Relaxed structures: P63mc CdS(11-20) on P42/mnm MnF2(110)

1 cell of CdS(11-20) on 2 of MnF2(110), with [0001] along [001]; the film is strained by −2.7% and −4.9% in the plane and +4.7% along its normal. The learned potential PET-MAD placed the film on the substrate, for up to three pairs of terminations. DFT then relaxed up to 6 Å on each side of the interface, with the rest of the substrate held and the rest of the film rigid, and the same atoms of each slab alone.

The interface (18 Cd, 48 F, 24 Mn and 18 S atoms), relaxed in r2SCAN+rVV10:
108
Lattice="6.5793 0 0 0 6.8383 0 0 0 51.84" pbc="T T F"
F 0 0 6.771
F 3.29 0 6.771
Mn 1.645 0 8.112
Mn 4.934 0 8.112
F 1.645 2.078 8.112
F 4.934 2.078 8.112
Mn 0 3.419 8.112
Mn 3.29 3.419 8.112
F 1.645 4.76 8.112
F 4.934 4.76 8.112
F 0 0 9.452
F 3.29 0 9.452
F 0 3.419 10.19
F 3.29 3.419 10.19
Mn 0 0 11.531
Mn 3.29 0 11.531
F 1.645 1.341 11.531
F 4.934 1.341 11.531
Mn 1.645 3.419 11.531
Mn 4.934 3.419 11.531
F 1.645 5.498 11.531
F 4.934 5.498 11.531
F 0 3.419 12.871
F 3.29 3.419 12.871
F 0 0 13.609
F 3.29 0 13.609
Mn 1.645 0 14.95
Mn 4.934 0 14.95
F 1.645 2.078 14.95
F 4.934 2.078 14.95
Mn 0 3.419 14.95
Mn 3.29 3.419 14.95
F 1.645 4.76 14.95
F 4.934 4.76 14.95
F 0 0 16.291
F 3.29 0 16.291
F 0 3.419 17.028
F 3.29 3.419 17.028
Mn 0 0 18.369
Mn 3.29 0 18.369
F 1.645 1.341 18.369
F 4.934 1.341 18.369
Mn 1.645 3.419 18.369
Mn 4.934 3.419 18.369
F 1.645 5.498 18.369
F 4.934 5.498 18.369
F 0 3.419 19.71
F 3.29 3.419 19.71
F 0 0 20.448
F 3.29 0 20.448
Mn 1.645 0.002 21.772
F 1.668 2.085 21.789
F 4.9 2.084 21.789
Mn 6.573 3.386 21.804
Mn 3.284 3.453 21.804
F 1.61 4.756 21.789
F 4.958 4.754 21.79
Mn 4.935 6.838 21.772
F 0 0.089 23.09
F 3.289 6.75 23.09
F 6.551 3.267 23.908
F 3.261 3.572 23.908
F 1.771 1.328 25.025
F 5.061 5.511 25.025
Mn 0.009 0.175 25.139
F 4.816 1.305 25.057
F 1.526 5.534 25.058
Mn 3.299 6.664 25.139
Mn 1.595 3.445 25.249
Mn 4.885 3.394 25.249
F 3.216 2.997 26.547
F 6.505 3.845 26.547
S 0.117 0.985 27.605
S 3.406 5.857 27.605
Cd 2.557 1.339 28.003
Cd 5.846 5.503 28.002
Cd 5.962 2.037 29.766
Cd 2.672 4.807 29.767
S 3.488 2.416 30.001
S 0.198 4.429 30.002
S 0.121 1.174 32.028
Cd 2.629 1.222 32.042
Cd 5.919 5.626 32.042
S 3.41 5.673 32.029
S 3.444 2.195 34.204
Cd 5.959 2.263 34.203
Cd 2.67 4.585 34.204
S 0.155 4.652 34.203
S 0.155 1.233 36.374
Cd 2.67 1.166 36.376
S 3.444 5.615 36.375
Cd 5.959 5.682 36.374
S 3.444 2.195 38.546
Cd 5.959 2.263 38.546
Cd 2.67 4.585 38.547
S 0.155 4.652 38.546
Cd 2.653 1.117 40.671
S 0.132 1.284 40.747
S 3.421 5.563 40.749
Cd 5.942 5.728 40.67
S 3.439 2.123 42.845
S 0.15 4.725 42.844
Cd 5.981 2.321 42.965
Cd 2.691 4.524 42.969
Cd 2.312 0.737 44.6
Cd 5.602 6.109 44.6
S 0.052 1.409 45.206
S 3.342 5.439 45.209

The strained slab of P63mc CdS(11-20) alone (18 Cd and 18 S atoms), relaxed in r2SCAN+rVV10:
36
Lattice="6.5793 0 0 0 6.8383 0 0 0 30.72" pbc="T T F"
S 0.009 1.411 6.529
S 3.298 5.441 6.526
Cd 2.269 0.738 7.135
Cd 5.559 6.113 7.134
Cd 5.937 2.324 8.77
Cd 2.648 4.527 8.767
S 3.395 2.125 8.891
S 0.107 4.728 8.891
S 0.088 1.286 10.989
S 3.377 5.566 10.989
Cd 2.608 1.12 11.064
Cd 5.897 5.73 11.064
S 3.399 2.198 13.188
Cd 5.914 2.265 13.188
Cd 2.625 4.587 13.189
S 0.109 4.655 13.188
S 0.109 1.236 15.359
Cd 2.625 1.168 15.36
S 3.399 5.617 15.36
Cd 5.914 5.684 15.359
S 3.399 2.198 17.531
Cd 5.914 2.265 17.53
Cd 2.625 4.587 17.532
S 0.109 4.655 17.53
Cd 2.607 1.12 19.655
S 0.087 1.287 19.731
S 3.376 5.565 19.733
Cd 5.896 5.73 19.655
S 3.394 2.125 21.829
S 0.105 4.728 21.828
Cd 5.936 2.324 21.95
Cd 2.646 4.527 21.953
Cd 2.267 0.74 23.584
Cd 5.557 6.111 23.585
S 0.007 1.412 24.191
S 3.297 5.442 24.194
